Relaxed structures: Zn0.25Cd0.75Se/Zn0.625Mg0.375Se0.375Te0.625 on Zn0.25Cd0.75Se(001)

Each layer is strained to the substrate's lattice, and an alloy is one quasirandom cell.

Bulk Zn0.625Mg0.375Se0.375Te0.625, strained in its (001) plane (6 Mg, 6 Se, 10 Te and 10 Zn atoms), relaxed in r2SCAN+rVV10:
32
Lattice="8.4825 0 0 0 8.4825 0 0 0 12.2053" pbc="T T T"
Mg 4.238 4.135 0.648
Mg 4.101 0.085 0.805
Mg 8.479 4.293 0.765
Zn 0.109 8.476 0.866
Se 2.049 0.033 2.378
Te 6.433 0.025 2.355
Te 2.139 4.219 2.443
Te 6.341 4.203 2.452
Zn 2.101 6.492 3.787
Zn 2.01 2.004 3.904
Zn 6.388 6.389 3.882
Zn 6.499 2.081 4.008
Te 4.216 6.458 5.317
Te 4.221 2.03 5.363
Se 0.046 2.083 5.444
Te 0.036 6.379 5.399
Zn 0.089 4.157 6.837
Zn 0.014 0.059 6.906
Mg 4.102 4.271 6.928
Zn 4.242 8.46 6.969
Se 2.118 8.451 8.28
Se 6.376 8.456 8.268
Se 2.021 4.282 8.384
Te 6.442 4.259 8.38
Zn 2.091 6.41 9.685
Mg 2.195 2.092 9.755
Zn 6.406 6.501 9.766
Mg 6.276 1.946 9.904
Te 4.222 6.405 11.249
Te 0.037 6.491 11.332
Se 4.191 2.06 11.371
Te 0.045 2.037 11.456

A superlattice of the two layers (17 Cd, 9 Mg, 32 Se, 16 Te and 22 Zn atoms), relaxed in r2SCAN:
96
Lattice="8.4825 0 0 0 8.4825 0 0 0 36.2746" pbc="T T T"
Cd 0.073 4.147 0.697
Zn 0.057 0.063 0.761
Cd 4.148 4.223 0.801
Cd 4.187 0.007 0.903
Se 6.509 0.011 2.164
Se 6.379 4.243 2.201
Se 1.975 0.014 2.364
Se 2.079 4.232 2.439
Zn 2.082 2.107 3.728
Cd 6.373 2.118 3.735
Zn 2.071 6.378 3.721
Cd 6.395 6.375 3.744
Se 4.115 2.112 5.118
Se 4.11 6.369 5.127
Se 0.104 2.127 5.174
Se 0.121 6.361 5.212
Cd 0.061 0.022 6.75
Cd 4.172 0.009 6.713
Cd 4.164 4.229 6.716
Cd 0.056 4.224 6.761
Se 6.349 0 8.213
Se 6.349 4.244 8.236
Se 2.129 0.111 8.385
Se 2.115 4.123 8.407
Zn 2.108 2.103 9.825
Cd 6.388 2.109 9.809
Cd 2.111 6.367 9.806
Cd 6.393 6.376 9.805
Se 4.13 2.139 11.219
Se 0.123 2.02 11.304
Se 4.246 6.342 11.333
Se 0.018 6.467 11.409
Zn 0.078 0.027 12.787
Cd 4.174 0.033 12.808
Cd 0.055 4.215 12.81
Cd 4.168 4.206 12.869
Se 6.483 0.034 14.111
Se 2.011 0.008 14.344
Se 6.372 4.235 14.316
Se 2.089 4.243 14.507
Zn 2.082 2.075 15.744
Zn 2.092 6.417 15.748
Cd 6.395 6.453 15.75
Cd 6.417 2.053 15.788
Se 4.121 2.068 17.135
Se 0.142 2.029 17.248
Se 4.124 6.417 17.16
Se 0.127 6.476 17.233
Mg 4.192 4.227 18.513
Mg 0.055 4.255 18.527
Zn 0.126 0.007 18.681
Mg 4.086 0.02 18.665
Se 2.041 0.038 20.223
Te 6.442 0.033 20.152
Te 6.375 4.211 20.207
Te 2.116 4.223 20.299
Zn 2.085 6.496 21.626
Zn 2.015 2.008 21.743
Zn 6.408 6.382 21.671
Zn 6.498 2.1 21.794
Te 4.232 6.459 23.118
Te 4.236 2.041 23.178
Te 0.025 6.383 23.232
Se 0.034 2.087 23.26
Zn 0.009 0.067 24.731
Zn 0.085 4.155 24.662
Mg 4.113 4.281 24.743
Zn 4.25 8.462 24.778
Se 2.125 8.458 26.095
Se 6.371 8.459 26.096
Se 2.03 4.277 26.193
Te 6.439 4.258 26.204
Zn 2.091 6.407 27.495
Mg 2.197 2.096 27.576
Zn 6.399 6.499 27.588
Mg 6.271 1.949 27.721
Te 4.216 6.397 29.066
Te 0.037 6.483 29.139
Se 4.191 2.08 29.186
Te 0.041 2.023 29.265
Mg 4.252 4.141 30.689
Mg 4.091 0.09 30.792
Mg 8.471 4.283 30.763
Zn 0.103 8.462 30.886
Se 2.061 0.016 32.38
Te 6.407 0.003 32.351
Te 2.123 4.216 32.44
Te 6.363 4.206 32.482
Zn 2.107 6.474 33.8
Zn 2.002 1.998 33.894
Zn 6.38 6.393 33.925
Zn 6.51 2.051 34.003
Te 4.218 2.069 35.329
Se 0.052 1.976 35.434
Te 4.203 6.4 35.353
Te 0.047 6.468 35.424
